Relaxed surfaces of CaMgAl (Imma)

Miller indices refer to the conventional cell with roughly a = 5.9 Å, b = 6.0 Å, c = 8.3 Å. A slab's termination, or an adsorbate's site, needn't be the most stable one. Unless it was free, the lattice is the bulk crystal's, which may come from another functional.

A (011) slab (6 Al, 6 Ca and 6 Mg atoms), relaxed in r2SCAN with the first 6 atoms held:
18
Lattice="5.9098 0 0 -2.9549 5.1054 0 0 0 27.6835" pbc="T T F"
Al 2.955 0.087 12.343
Mg -1.477 2.639 12.343
Mg 1.477 2.639 12.343
Ca 0 0.074 14.18
Al 2.955 1.817 14.76
Ca 0 3.56 15.34
Mg -1.47 4.336 7.49
Mg 1.47 4.336 7.49
Al 0 1.825 7.744
Ca 2.955 1.768 9.278
Al 0 3.527 9.969
Ca 0 0.107 10.49
Mg 1.48 0.996 17.196
Mg 4.429 0.996 17.196
Al 2.955 3.537 17.206
Ca 0 3.543 18.969
Al 0 0.096 19.582
Ca 2.955 1.872 20.173

A (011) slab (12 Al, 12 Ca and 12 Mg atoms), relaxed in r2SCAN with the first 16 atoms held:
36
Lattice="5.8989 0 0 0.0219 10.2298 0 0 0 29.5204" pbc="T T F"
Ca 3.025 5.078 12.343
Ca 0.086 10.193 12.343
Al 3.053 1.647 12.923
Al 0.115 6.762 12.923
Ca 0.143 3.331 13.503
Ca 3.103 8.446 13.503
Mg 1.602 0.78 15.34
Al 4.551 0.78 15.34
Mg 3.082 3.338 15.34
Al 1.613 5.895 15.34
Mg 4.562 5.895 15.34
Mg 0.143 8.452 15.34
Ca 0.122 3.344 17.177
Ca 3.082 8.459 17.177
Al 3.11 5.028 17.757
Al 0.172 10.143 17.757
Ca 3.05 1.624 7.602
Al 0.188 3.058 8.183
Al 3.124 8.581 8.346
Ca 3.093 5.217 8.574
Ca 0.121 9.918 8.587
Mg 0.099 5.063 10.4
Mg 4.515 2.523 10.5
Al 1.603 2.558 10.533
Mg 1.56 7.603 10.522
Al 4.5 7.588 10.567
Mg 3.034 10.218 10.58
Ca 3.127 1.594 18.333
Ca 0.178 6.731 18.418
Al 4.475 4.121 20.018
Al 1.72 9.35 20.024
Mg 0.138 1.618 20.172
Mg 1.565 4.189 20.184
Mg 3.121 6.722 20.211
Mg 4.668 9.281 20.205
Ca 3.079 1.623 21.828

A (101) slab (12 Al, 12 Ca and 12 Mg atoms), relaxed in r2SCAN:
36
Lattice="5.945 0 0 0 10.1903 0 0 0 29.4634" pbc="T T F"
Mg 1.486 0.998 7.491
Ca 4.459 9.417 8.134
Ca 1.486 4.328 8.23
Mg 4.459 4.235 9.822
Mg 1.486 9.252 9.778
Al 0.002 1.679 9.927
Al 2.97 1.679 9.927
Al 3.029 6.746 9.962
Al 5.888 6.746 9.962
Ca 1.486 4.172 11.685
Ca 4.459 9.264 11.655
Mg 4.459 2.498 12.298
Mg 1.486 7.628 12.318
Ca 1.486 0.837 12.913
Ca 4.459 5.921 12.997
Mg 4.459 0.786 14.726
Al 0 3.336 14.732
Al 2.973 3.336 14.732
Mg 1.486 5.885 14.737
Al 0 8.431 14.732
Al 2.973 8.431 14.732
Ca 1.486 0.75 16.467
Ca 4.459 5.834 16.55
Mg 4.459 9.233 17.146
Mg 1.486 4.173 17.166
Ca 4.459 2.5 17.778
Ca 1.486 7.597 17.808
Al 2.975 4.992 19.537
Al 5.943 4.992 19.537
Al 0.057 10.116 19.501
Al 2.916 10.116 19.501
Mg 1.486 2.436 19.642
Mg 4.459 7.61 19.685
Ca 4.459 2.343 21.234
Ca 1.486 7.444 21.33
Mg 4.459 5.673 21.972

A (110) slab (16 Al, 16 Ca and 16 Mg atoms), relaxed in r2SCAN:
48
Lattice="5.8989 0 0 0.1147 11.7972 0 0 0 31.7851" pbc="T T F"
Mg 4.399 1.537 7.528
Al 1.424 1.508 7.84
Ca 0.094 4.371 8.55
Ca 0.184 10.232 8.541
Mg 3.074 6.004 9.548
Mg 3.095 11.667 9.502
Al 2.977 3.03 9.555
Al 3.099 8.793 9.794
Ca 5.854 1.491 10.657
Ca 5.95 7.406 10.78
Al 4.486 4.442 11.656
Mg 1.537 4.48 11.656
Mg 1.58 10.333 11.702
Al 4.552 10.327 11.676
Ca 3.01 1.472 12.706
Ca 3.072 7.353 12.816
Al 0.042 0.04 13.77
Mg 0.062 2.989 13.764
Al 0.105 5.934 13.825
Mg 0.113 8.891 13.833
Ca 3 4.484 14.839
Ca 3.058 10.398 14.843
Al 1.541 1.536 15.866
Mg 4.487 1.514 15.865
Al 1.583 7.4 15.919
Mg 4.535 7.421 15.92
Ca 0.124 4.451 16.946
Ca 0.181 10.335 16.942
Mg 3.011 0.044 17.952
Al 3.019 3.002 17.96
Mg 3.062 5.947 18.021
Al 3.082 8.895 18.015
Ca 0.052 1.582 18.969
Ca 0.114 7.464 19.079
Mg 1.587 4.456 20.129
Al 4.537 4.494 20.129
Mg 1.659 10.4 20.083
Al 4.586 10.405 20.109
Ca 3.072 1.53 21.005
Ca 3.169 7.444 21.128
Al 0.025 0.142 21.991
Mg 0.05 2.931 22.237
Al 0.147 5.905 22.23
Mg 0.143 9.066 22.283
Ca 3.03 4.564 23.235
Ca 3.054 10.501 23.244
Al 1.7 7.428 23.945
Mg 4.623 7.399 24.257

A (121) slab (20 Al, 20 Ca and 20 Mg atoms), relaxed in r2SCAN:
60
Lattice="10.1903 0 0 3.3356 11.3164 0 0 0 27.6664" pbc="T T F"
Mg 9.347 3.2 7.642
Ca 4.149 4.798 8.407
Ca 5.82 10.439 8.421
Mg 7.63 5.405 8.702
Al 1.594 2.5 8.84
Mg 9.3 10.965 8.76
Al 6.827 2.522 8.919
Al 3.244 8.196 8.931
Ca 10.934 6.062 9.015
Al 8.395 8.24 9.029
Ca 9.307 0.216 9.149
Mg 4.192 1.752 9.902
Mg 5.836 7.4 9.941
Ca 9.297 3.308 11.006
Ca 10.932 8.955 11.041
Mg 2.505 3.828 11.249
Al 1.667 1.003 11.259
Al 6.781 0.975 11.297
Al 3.314 6.636 11.253
Al 8.427 6.658 11.301
Mg 4.176 9.497 11.304
Ca 5.934 4.333 11.578
Ca 7.576 10.043 11.632
Mg 9.336 0.205 12.607
Mg 10.988 5.857 12.569
Ca 4.154 1.714 13.467
Ca 5.836 7.357 13.467
Mg 7.597 2.241 13.833
Al 3.343 5.11 13.796
Al 8.433 5.079 13.815
Mg 9.265 7.899 13.833
Al 4.996 10.688 13.871
Al 10.097 10.719 13.852
Ca 0.849 2.767 14.199
Ca 2.503 8.441 14.199
Mg 5.858 4.277 15.06
Mg 7.542 9.941 15.098
Ca 10.953 5.755 16.034
Ca 9.26 0.149 16.089
Mg 2.498 0.654 16.417
Al 3.336 3.479 16.408
Al 8.413 3.507 16.37
Mg 4.163 6.301 16.362
Al 10.103 9.14 16.366
Al 5.025 9.162 16.413
Ca 7.597 6.843 16.625
Ca 5.896 1.174 16.66
Mg 2.503 8.398 17.725
Mg 0.811 2.729 17.764
Ca 5.887 4.266 18.518
Al 10.134 7.558 18.637
Al 8.367 1.96 18.748
Al 5.095 7.602 18.736
Ca 7.595 9.736 18.652
Al 3.409 1.982 18.827
Mg 9.23 4.833 18.906
Mg 10.899 10.393 18.964
Ca 2.519 5.359 19.245
Ca 4.19 11 19.259
Mg 5.847 1.282 20.025

A (211) slab (20 Al, 20 Ca and 20 Mg atoms), relaxed in r2SCAN:
60
Lattice="5.8989 0 0 -0.2074 19.6125 0 0 0 27.6256" pbc="T T F"
Al 4.346 2.431 8.008
Ca 4.305 7.526 8.481
Ca 1.205 17.325 8.478
Mg 0.062 4.573 8.66
Mg 1.337 9.34 8.677
Mg 2.764 14.333 8.725
Mg 4.134 19.275 8.695
Ca 1.472 1.507 9.024
Al 3.04 4.51 8.959
Ca 4.398 11.252 9.002
Al 5.728 14.396 8.968
Al 1.474 6.677 10.029
Al 4.217 16.565 9.958
Ca 1.33 12.017 11.013
Ca 4.391 2.208 11.147
Mg 2.868 8.967 11.213
Mg -0.19 18.783 11.215
Mg 1.422 4.053 11.333
Al -0.095 8.964 11.255
Mg 4.226 13.806 11.277
Al 2.748 18.748 11.277
Ca 4.433 5.879 11.62
Ca 1.347 15.665 11.592
Al 4.294 11.157 12.531
Al 1.46 1.382 12.574
Ca 1.388 6.729 13.514
Ca 4.217 16.54 13.459
Mg 2.92 3.633 13.841
Al 5.849 3.627 13.837
Mg 4.337 8.518 13.813
Al 2.825 13.408 13.789
Mg 5.754 13.402 13.784
Mg 1.284 18.324 13.813
Ca 1.387 10.307 14.112
Ca 4.457 0.495 14.166
Al 4.38 5.878 15.095
Al 1.315 15.653 15.051
Ca 1.428 1.37 16.034
Ca 4.241 11.156 16.006
Mg 4.448 3.229 16.349
Mg 1.353 12.982 16.293
Al -0.18 17.9 16.348
Al 2.87 8.071 16.371
Mg 5.806 8.068 16.412
Mg 2.758 17.865 16.41
Ca 4.283 14.827 16.479
Ca 1.445 5.018 16.613
Al 1.301 10.358 17.597
Al 4.457 0.47 17.667
Ca 4.276 5.783 18.623
Ca 1.303 15.528 18.601
Al 2.946 2.639 18.658
Al 5.634 12.525 18.667
Mg 0.011 2.702 18.901
Mg 1.438 7.695 18.948
Mg 4.333 17.373 18.931
Mg 2.713 12.462 18.965
Ca 4.369 9.509 19.145
Ca 1.363 19.323 19.148
Al 4.328 14.605 19.617

A (001) slab (16 Al, 16 Ca and 16 Mg atoms), relaxed in r2SCAN:
48
Lattice="5.9098 0 0 0 11.8901 0 0 0 31.6233" pbc="T T F"
Mg 1.484 1.486 7.701
Mg 4.425 1.486 7.701
Ca 0 4.559 8.521
Ca 0 10.304 8.521
Al 2.955 3.237 9.45
Al 2.955 11.625 9.45
Al 2.955 6.085 9.687
Al 2.955 8.777 9.687
Ca 0 1.486 10.628
Ca 0 7.431 10.769
Mg 1.474 4.487 11.647
Mg 4.436 4.487 11.647
Mg 1.474 10.376 11.647
Mg 4.436 10.376 11.647
Ca 2.955 1.486 12.559
Ca 2.955 7.431 12.759
Al 0 0 13.695
Al 0 2.973 13.695
Al 0 5.947 13.772
Al 0 8.915 13.772
Ca 2.955 4.451 14.817
Ca 2.955 10.412 14.817
Mg 1.477 1.486 15.755
Mg 4.433 1.486 15.755
Mg 1.478 7.431 15.868
Mg 4.431 7.431 15.868
Ca 0 4.467 16.807
Ca 0 10.396 16.807
Al 2.955 0.002 17.852
Al 2.955 2.97 17.852
Al 2.955 5.945 17.928
Al 2.955 8.918 17.928
Ca 0 1.486 18.864
Ca 0 7.431 19.065
Mg 1.481 4.431 19.976
Mg 4.429 4.431 19.976
Mg 1.481 10.432 19.976
Mg 4.429 10.432 19.976
Ca 2.955 1.486 20.854
Ca 2.955 7.431 20.996
Al 0 0.14 21.936
Al 0 2.832 21.936
Al 0 5.68 22.173
Al 0 9.183 22.173
Ca 2.955 4.359 23.102
Ca 2.955 10.504 23.102
Mg 1.471 7.431 23.922
Mg 4.439 7.431 23.922

A (013) slab (20 Al, 20 Ca and 20 Mg atoms), relaxed in r2SCAN:
60
Lattice="5.9098 0 0 0 19.6726 0 0 0 27.5638" pbc="T T F"
Al 0 2.797 7.933
Ca 2.955 7.094 8.412
Ca 0 16.993 8.415
Mg 1.469 0.472 8.757
Mg 4.441 0.472 8.757
Mg 1.465 10.193 8.811
Mg 4.445 10.193 8.811
Al 0 5.237 8.854
Al 2.955 15.275 8.855
Ca 0 13.438 9.042
Ca 2.955 3.503 9.121
Al 0 7.922 9.877
Al 2.955 17.911 9.954
Ca 2.955 12.596 10.915
Ca 0 2.706 11.087
Al 0 10.905 11.235
Al 2.955 0.893 11.297
Mg 1.492 5.829 11.28
Mg 4.418 5.829 11.28
Mg 1.464 15.694 11.263
Mg 4.446 15.694 11.263
Ca 2.955 8.967 11.554
Ca 0 18.804 11.596
Al 0 13.483 12.505
Al 2.955 3.649 12.608
Ca 0 8.147 13.332
Ca 2.955 17.972 13.424
Mg 1.484 11.276 13.739
Mg 4.426 11.276 13.739
Mg 1.484 1.39 13.825
Mg 4.426 1.39 13.825
Al 2.955 6.333 13.782
Al 0 16.169 13.782
Ca 2.955 14.367 14.139
Ca 0 4.519 14.232
Al 2.955 9.017 14.955
Al 0 18.856 15.059
Ca 2.955 3.699 16.01
Ca 0 13.534 15.968
Al 0 1.761 16.328
Mg 1.492 6.837 16.284
Mg 4.418 6.837 16.284
Al 2.955 11.773 16.267
Mg 1.464 16.645 16.301
Mg 4.446 16.645 16.301
Ca 0 9.96 16.477
Ca 2.955 0.07 16.649
Al 2.955 14.427 17.609
Al 0 4.744 17.686
Ca 2.955 9.163 18.443
Ca 0 18.901 18.522
Al 0 7.429 18.71
Al 2.955 17.064 18.709
Mg 1.465 2.473 18.753
Mg 4.445 2.473 18.753
Mg 1.469 12.195 18.807
Mg 4.441 12.195 18.807
Ca 0 15.345 19.149
Ca 2.955 5.572 19.152
Al 0 9.869 19.631

A (103) slab (20 Al, 20 Ca and 20 Mg atoms), relaxed in r2SCAN:
60
Lattice="10.2298 0 0 -3.455 11.3771 0 0 0 27.5504" pbc="T T F"
Mg 4.49 9.131 7.624
Ca -1.048 10.565 8.43
Ca 0.72 4.869 8.47
Mg 3.474 2.612 8.695
Mg 1.772 8.306 8.684
Ca 6.052 0.343 8.937
Ca 4.366 5.93 8.945
Al 6.8 8.198 8.886
Al 5.892 11.194 8.886
Al 8.469 2.687 9.01
Al 7.663 5.315 9.009
Mg -0.856 7.496 9.919
Mg 0.845 1.82 9.951
Ca 5.936 3.357 11.023
Ca 4.201 9.043 10.982
Al 3.397 1.015 11.169
Al 2.526 3.899 11.193
Al 1.677 6.693 11.186
Al 0.79 9.583 11.166
Mg 8.495 1.045 11.34
Mg 6.783 6.699 11.343
Ca -2.629 10.075 11.532
Ca -0.868 4.397 11.63
Mg 5.898 0.239 12.488
Mg 4.185 5.931 12.525
Ca 0.844 1.804 13.505
Ca -0.89 7.503 13.513
Al 7.613 2.312 13.775
Mg 1.649 5.15 13.796
Al 6.762 5.153 13.786
Al 5.886 8.001 13.775
Al 5.01 10.848 13.764
Mg -0.107 10.851 13.754
Ca 4.153 2.82 14.045
Ca 2.431 8.498 14.038
Mg -2.644 10.07 15.026
Mg -0.902 4.385 15.062
Ca 5.865 0.227 15.921
Ca 4.171 5.926 16.019
Mg 6.732 3.579 16.211
Mg 4.989 9.302 16.208
Al 2.471 0.725 16.358
Al 1.6 3.609 16.382
Al 0.752 6.418 16.385
Al -0.135 9.308 16.364
Ca 9.291 1.267 16.527
Ca 7.57 6.958 16.568
Mg 4.151 2.803 17.599
Mg 2.398 8.505 17.632
Al 6.757 1.937 18.54
Al 4.108 10.686 18.541
Ca -1.055 4.281 18.613
Ca -2.824 10.072 18.606
Al 5.879 4.807 18.665
Al 4.972 7.803 18.664
Mg 1.523 2.012 18.855
Mg -0.23 7.695 18.867
Ca 2.589 5.436 19.121
Ca 0.822 11.132 19.081
Mg 7.282 6.87 19.927

A (100) slab (10 Al, 10 Ca and 10 Mg atoms), relaxed in r2SCAN with the first 12 atoms held:
30
Lattice="5.945 0 0 0 8.3016 0 0 0 28.3171" pbc="T T F"
Mg 1.486 2.075 11.942
Mg 4.459 6.226 11.942
Al 0 0 13.42
Al 2.973 0 13.42
Ca 4.459 3.071 13.42
Ca 1.486 5.23 13.42
Mg 1.486 2.075 14.897
Mg 4.459 6.226 14.897
Ca 4.459 1.08 16.375
Al 0 4.151 16.375
Al 2.973 4.151 16.375
Ca 1.486 7.222 16.375
Ca 4.459 2.902 7.559
Ca 1.486 5.399 7.559
Al 0 0 7.808
Al 2.973 0 7.808
Mg 1.486 2.172 8.892
Mg 4.459 6.13 8.892
Ca 4.459 1.097 10.54
Al 0 4.151 10.454
Al 2.973 4.151 10.454
Ca 1.486 7.205 10.54
Mg 1.486 2.157 17.894
Mg 4.459 6.145 17.894
Al 0 0 19.149
Al 2.973 0 19.149
Ca 4.459 2.967 19.45
Ca 1.486 5.334 19.45
Mg 1.486 1.782 20.822
Mg 4.459 6.52 20.822

A (031) slab (24 Al, 24 Ca and 24 Mg atoms), relaxed in r2SCAN:
72
Lattice="5.9098 0 0 0 25.6046 0 0 0 26.5852" pbc="T T F"
Al 0 0.847 7.915
Ca 0 6.402 7.852
Ca 2.955 19.122 7.884
Mg 1.471 3.215 8.376
Mg 4.439 3.215 8.376
Mg 1.481 15.963 8.49
Mg 4.429 15.963 8.49
Al 0 9.614 8.754
Al 2.955 22.35 8.767
Ca 2.955 0.044 9.016
Ca 0 12.85 9.161
Ca 0 23.619 9.503
Al 2.955 5.385 9.565
Ca 2.955 10.766 9.554
Al 0 18.208 9.599
Al 2.955 14.199 10.343
Mg 1.486 7.794 10.422
Mg 4.424 7.794 10.422
Mg 1.466 20.57 10.421
Mg 4.443 20.57 10.421
Al 0 1.458 10.492
Ca 0 4.761 11.127
Ca 2.955 17.525 11.131
Al 0 10.203 11.398
Al 2.955 23.025 11.375
Ca 2.955 2.77 11.582
Ca 0 15.538 11.582
Mg 1.485 12.527 12.279
Mg 4.425 12.527 12.279
Mg 1.476 25.331 12.297
Mg 4.434 25.331 12.297
Al 2.955 6.161 12.388
Al 0 18.944 12.41
Ca 2.955 9.458 13.048
Ca 0 22.279 13.027
Al 0 2.091 13.241
Al 2.955 14.853 13.344
Ca 0 7.485 13.537
Ca 2.955 20.269 13.558
Al 0 10.782 14.197
Al 2.955 23.604 14.175
Mg 1.47 4.417 14.306
Mg 4.44 4.417 14.306
Mg 1.479 17.217 14.288
Mg 4.431 17.217 14.288
Ca 2.955 1.405 15.003
Ca 0 14.173 15.003
Al 2.955 6.74 15.187
Al 0 19.523 15.21
Ca 2.955 12.182 15.458
Ca 0 25.023 15.454
Al 2.955 15.486 16.094
Al 0 2.744 16.242
Mg 1.469 9.15 16.163
Mg 4.441 9.15 16.163
Mg 1.488 21.978 16.164
Mg 4.421 21.978 16.164
Ca 0 6.177 17.031
Al 0 11.559 17.02
Al 2.955 24.34 16.987
Ca 2.955 18.929 17.082
Ca 2.955 4.093 17.424
Ca 0 16.899 17.569
Al 2.955 7.33 17.831
Al 0 20.198 17.819
Mg 1.474 0.98 18.095
Mg 4.436 0.98 18.095
Mg 1.484 13.729 18.209
Mg 4.426 13.729 18.209
Ca 2.955 10.541 18.733
Al 2.955 16.096 18.67
Ca 0 23.426 18.701

A (010) slab (10 Al, 10 Ca and 10 Mg atoms), relaxed in r2SCAN:
30
Lattice="5.9098 0 0 0 8.3016 0 0 0 29.8826" pbc="T T F"
Al 0 8.198 7.909
Mg 1.468 2.079 8.937
Mg 4.442 2.079 8.937
Ca 2.955 7.298 8.869
Ca 0 5.226 9.002
Al 2.955 4.128 10.394
Al 0 8.299 10.598
Ca 2.955 1.078 11.95
Ca 0 3.082 11.95
Mg 1.483 6.204 11.961
Mg 4.427 6.204 11.961
Al 0 0.041 13.389
Al 2.955 4.152 13.396
Mg 1.476 2.101 14.941
Mg 4.433 2.101 14.941
Ca 0 5.251 14.941
Ca 2.955 7.241 14.941
Al 0 0.041 16.494
Al 2.955 4.152 16.487
Ca 2.955 1.078 17.932
Ca 0 3.082 17.933
Mg 1.483 6.204 17.922
Mg 4.427 6.204 17.922
Al 0 8.299 19.285
Al 2.955 4.128 19.488
Mg 1.468 2.079 20.946
Mg 4.442 2.079 20.946
Ca 0 5.226 20.881
Ca 2.955 7.298 21.014
Al 0 8.198 21.973

A (112) slab (20 Al, 20 Ca and 20 Mg atoms), relaxed in r2SCAN:
60
Lattice="10.2298 0 0 -3.4676 9.6674 0 0 0 29.7664" pbc="T T F"
Mg 0.082 0.062 7.535
Al 8.419 4.711 7.844
Mg 0.885 4.812 8.837
Ca -0.828 7.729 8.81
Ca 6.012 2.947 8.923
Ca 5.892 6.618 8.944
Mg 4.199 9.547 8.933
Al 9.338 2.401 8.961
Ca 2.444 1.812 9.06
Al 2.586 7.108 9.246
Al 3.373 4.737 10.356
Mg 1.642 9.621 10.405
Al 6.745 9.596 10.487
Mg -1.709 4.801 10.58
Ca 7.649 1.746 11.945
Al 4.225 2.361 11.885
Ca 0.799 2.926 11.912
Mg 5.909 4.759 11.923
Al 7.597 7.173 11.929
Ca 4.226 7.761 11.925
Mg -0.924 9.583 11.873
Ca 0.812 6.618 11.96
Mg 3.364 4.743 13.412
Al 8.479 4.733 13.42
Al 1.595 9.591 13.413
Mg 6.751 9.593 13.415
Ca 5.908 2.898 14.843
Ca 2.547 1.731 14.914
Al 9.331 2.316 14.907
Mg 0.802 4.727 14.883
Ca 5.924 6.556 14.923
Al 2.502 7.137 14.86
Ca -0.944 7.722 14.852
Mg 4.183 9.561 14.883
Al 3.354 4.72 16.347
Mg 8.469 4.711 16.354
Mg 1.615 9.528 16.351
Al 6.77 9.53 16.354
Ca 7.607 1.693 17.842
Al 4.236 2.281 17.838
Ca 0.791 2.835 17.807
Mg 5.924 4.695 17.843
Ca 4.184 7.707 17.822
Ca 0.804 6.528 17.854
Al 7.608 7.093 17.881
Mg -0.941 9.538 17.893
Mg 3.312 4.653 19.187
Al 1.62 9.525 19.279
Al 8.459 4.717 19.41
Mg 6.724 9.5 19.361
Al 9.246 2.346 20.52
Ca -0.841 7.641 20.706
Ca 5.941 2.835 20.823
Ca 5.821 6.507 20.844
Al 2.495 7.053 20.805
Mg 4.166 9.574 20.833
Mg 0.718 4.642 20.929
Ca 2.431 1.724 20.956
Al 3.413 4.743 21.923
Mg 1.521 9.392 22.232
